Relaxed surfaces of ScMg15Li2Ge9 (F222)

Miller indices refer to the conventional cell with roughly a = 19.0 Å, b = 19.1 Å, c = 6.3 Å. A slab's termination, or an adsorbate's site, needn't be the most stable one. Unless it was free, the lattice is the bulk crystal's, which may come from another functional.

A (331) slab (18 Ge, 4 Li, 30 Mg and 2 Sc atoms), relaxed in RPBE with the first 35 atoms held:
54
Lattice="13.7192 0 0 6.8479 11.8925 0 0 0 20.5865" pbc="T T F"
Ge 4.618 2.673 8.428
Ge 9.125 2.68 8.417
Ge 13.731 2.657 8.408
Ge 6.874 6.582 8.422
Ge 11.443 6.619 8.411
Ge 16.01 6.619 8.411
Ge 9.147 10.587 8.406
Ge 18.299 10.587 8.406
Mg 9.146 0.024 9.329
Sc 6.871 3.979 9.342
Mg 11.414 4.03 9.311
Mg 13.672 7.942 9.304
Mg 9.205 7.973 9.3
Mg 2.329 3.967 9.401
Mg 4.597 7.934 9.356
Mg 6.918 11.871 9.354
Mg 11.385 11.878 9.384
Li 4.559 2.643 11.235
Mg 9.189 2.645 11.232
Mg 13.739 2.651 11.218
Mg 6.871 6.625 11.21
Mg 11.432 6.63 11.209
Mg 16.029 6.625 11.215
Li 9.184 10.606 11.186
Mg 13.723 10.593 11.199
Mg 18.273 10.604 11.188
Ge 4.595 0.017 12.146
Ge 9.162 0.017 12.147
Ge 2.299 3.985 12.142
Ge 6.869 3.982 12.103
Ge 11.452 3.985 12.141
Ge 13.731 7.947 12.144
Ge 4.618 7.963 12.164
Ge 9.125 7.971 12.153
Ge 6.874 11.872 12.157
Mg 2.327 1.326 7.646
Mg 6.855 1.297 7.621
Mg 4.558 5.313 7.63
Li 9.195 5.347 7.576
Li 11.417 9.256 7.556
Mg 11.433 1.346 7.732
Mg 13.712 5.306 7.684
Mg 6.886 9.245 7.683
Mg 16.008 9.263 7.66
Ge 13.714 10.577 8.31
Mg 2.367 1.318 12.764
Mg 6.814 1.361 12.796
Mg 4.592 5.215 12.811
Mg 11.403 9.328 12.83
Mg 11.456 1.331 12.927
Mg 9.139 5.298 12.873
Mg 13.747 5.296 12.883
Mg 15.994 9.289 12.921
Sc 6.907 9.291 12.981

A (331) slab (18 Ge, 4 Li, 30 Mg and 2 Sc atoms), relaxed in RPBE with the first 27 atoms held:
54
Lattice="13.7192 0 0 6.8479 11.8925 0 0 0 20.5865" pbc="T T F"
Mg 11.456 1.331 6.409
Sc 6.907 9.291 6.355
Mg 15.994 9.289 6.415
Mg 6.814 1.361 6.541
Mg 4.592 5.215 6.526
Mg 9.139 5.298 6.464
Mg 13.747 5.296 6.453
Mg 11.403 9.328 6.506
Mg 2.367 1.318 6.572
Ge 4.595 0.017 7.19
Ge 9.162 0.017 7.19
Ge 2.299 3.985 7.195
Ge 6.869 3.982 7.234
Ge 11.452 3.985 7.195
Ge 13.731 7.947 7.192
Ge 4.618 7.963 7.173
Ge 9.125 7.971 7.184
Ge 6.874 11.872 7.179
Li 4.559 2.643 8.102
Mg 9.189 2.645 8.104
Mg 13.739 2.651 8.118
Mg 6.871 6.625 8.126
Mg 11.432 6.63 8.128
Mg 16.029 6.625 8.121
Mg 13.723 10.593 8.138
Mg 18.273 10.604 8.148
Li 9.184 10.606 8.151
Mg 2.34 3.963 9.95
Mg 11.379 11.832 9.944
Mg 9.13 0.009 9.971
Mg 11.403 4.054 9.993
Mg 4.597 7.936 10.001
Mg 9.238 8.003 10.026
Mg 13.661 7.971 10.003
Mg 6.959 11.862 9.973
Sc 6.883 3.986 10.075
Ge 4.624 2.672 11.017
Ge 9.131 2.676 10.983
Ge 13.752 2.654 11.02
Ge 6.884 6.591 10.989
Ge 11.452 6.645 11.006
Ge 16.012 6.632 11.034
Ge 13.714 10.573 11.02
Ge 18.308 10.578 11.035
Ge 9.158 10.586 11.127
Mg 11.438 1.347 11.623
Mg 6.861 1.277 11.733
Mg 13.713 5.317 11.681
Mg 6.891 9.235 11.723
Mg 15.999 9.273 11.713
Mg 2.348 1.335 11.772
Mg 4.559 5.323 11.765
Li 9.219 5.367 11.808
Li 11.444 9.255 11.861

A (331) slab with N added as an adsorbate (18 Ge, 4 Li, 30 Mg, 1 N and 2 Sc atoms), relaxed in RPBE with the first 27 atoms held:
55
Lattice="13.7192 0 0 6.8479 11.8925 0 0 0 20.5865" pbc="T T F"
Li 9.195 5.347 6.326
Li 11.417 9.256 6.306
Mg 2.327 1.326 6.396
Mg 6.855 1.297 6.371
Mg 4.558 5.313 6.38
Mg 13.712 5.306 6.434
Mg 6.886 9.245 6.433
Mg 16.008 9.263 6.41
Mg 11.433 1.346 6.482
Ge 13.714 10.577 7.06
Ge 4.618 2.673 7.178
Ge 9.125 2.68 7.167
Ge 13.731 2.657 7.158
Ge 6.874 6.582 7.172
Ge 11.443 6.619 7.161
Ge 16.01 6.619 7.161
Ge 9.147 10.587 7.156
Ge 18.299 10.587 7.156
Mg 9.146 0.024 8.079
Sc 6.871 3.979 8.092
Mg 11.414 4.03 8.061
Mg 4.597 7.934 8.106
Mg 13.672 7.942 8.054
Mg 9.205 7.973 8.05
Mg 6.918 11.871 8.104
Mg 11.385 11.878 8.134
Mg 2.329 3.967 8.151
Mg 13.756 10.608 9.845
Li 4.57 2.606 9.945
Mg 11.514 6.577 9.926
Mg 15.997 6.619 9.947
Li 9.09 10.666 9.911
Mg 13.669 2.622 9.958
Mg 9.187 2.658 9.978
Mg 6.79 6.574 10.013
Mg 18.316 10.59 9.954
Ge 9.409 8.197 10.793
Ge 4.616 0.008 10.944
Ge 6.836 3.918 10.883
Ge 9.174 0.021 11.015
Ge 15.941 3.957 10.993
Ge 13.769 7.949 10.997
Ge 18.252 7.938 11.018
Ge 11.363 4.021 11.106
Ge 6.841 11.834 11.059
Mg 2.324 1.296 11.539
Mg 6.839 1.334 11.598
Mg 4.531 5.179 11.586
Mg 13.718 5.282 11.725
Mg 8.94 5.41 11.745
N 7.956 7.275 11.74
Mg 16.006 9.304 11.7
Mg 11.451 1.329 11.785
Mg 11.635 9.394 11.757
Sc 6.945 8.979 11.856

A (331) slab (18 Ge, 4 Li, 30 Mg and 2 Sc atoms), relaxed in RPBE with the first 27 atoms held:
54
Lattice="13.7192 0 0 6.8479 11.8925 0 0 0 20.5865" pbc="T T F"
Li 9.195 5.347 6.326
Li 11.417 9.256 6.306
Mg 2.327 1.326 6.396
Mg 6.855 1.297 6.371
Mg 4.558 5.313 6.38
Mg 13.712 5.306 6.434
Mg 6.886 9.245 6.433
Mg 16.008 9.263 6.41
Mg 11.433 1.346 6.482
Ge 13.714 10.577 7.06
Ge 4.618 2.673 7.178
Ge 9.125 2.68 7.167
Ge 13.731 2.657 7.158
Ge 6.874 6.582 7.172
Ge 11.443 6.619 7.161
Ge 16.01 6.619 7.161
Ge 9.147 10.587 7.156
Ge 18.299 10.587 7.156
Mg 9.146 0.024 8.079
Sc 6.871 3.979 8.092
Mg 11.414 4.03 8.061
Mg 4.597 7.934 8.106
Mg 13.672 7.942 8.054
Mg 9.205 7.973 8.05
Mg 6.918 11.871 8.104
Mg 11.385 11.878 8.134
Mg 2.329 3.967 8.151
Li 4.589 2.613 9.944
Mg 13.679 2.647 9.946
Mg 11.427 6.611 9.924
Mg 15.989 6.638 9.95
Mg 6.894 6.653 9.94
Li 9.149 10.561 9.887
Mg 13.732 10.597 9.867
Mg 18.28 10.613 9.93
Mg 9.204 2.63 9.958
Ge 6.907 3.986 10.902
Ge 11.472 11.883 10.947
Ge 9.159 0.014 11.026
Ge 11.435 3.962 11.033
Ge 15.971 3.975 10.994
Ge 9.105 7.963 11.012
Ge 13.721 7.964 11.002
Ge 6.84 11.865 11.026
Ge 4.628 7.977 11.063
Mg 2.36 1.296 11.484
Mg 4.587 5.204 11.53
Mg 6.824 1.363 11.585
Mg 11.395 9.312 11.596
Mg 9.142 5.3 11.674
Mg 13.722 5.299 11.691
Mg 15.993 9.286 11.714
Mg 11.444 1.325 11.767
Sc 6.897 9.289 11.828
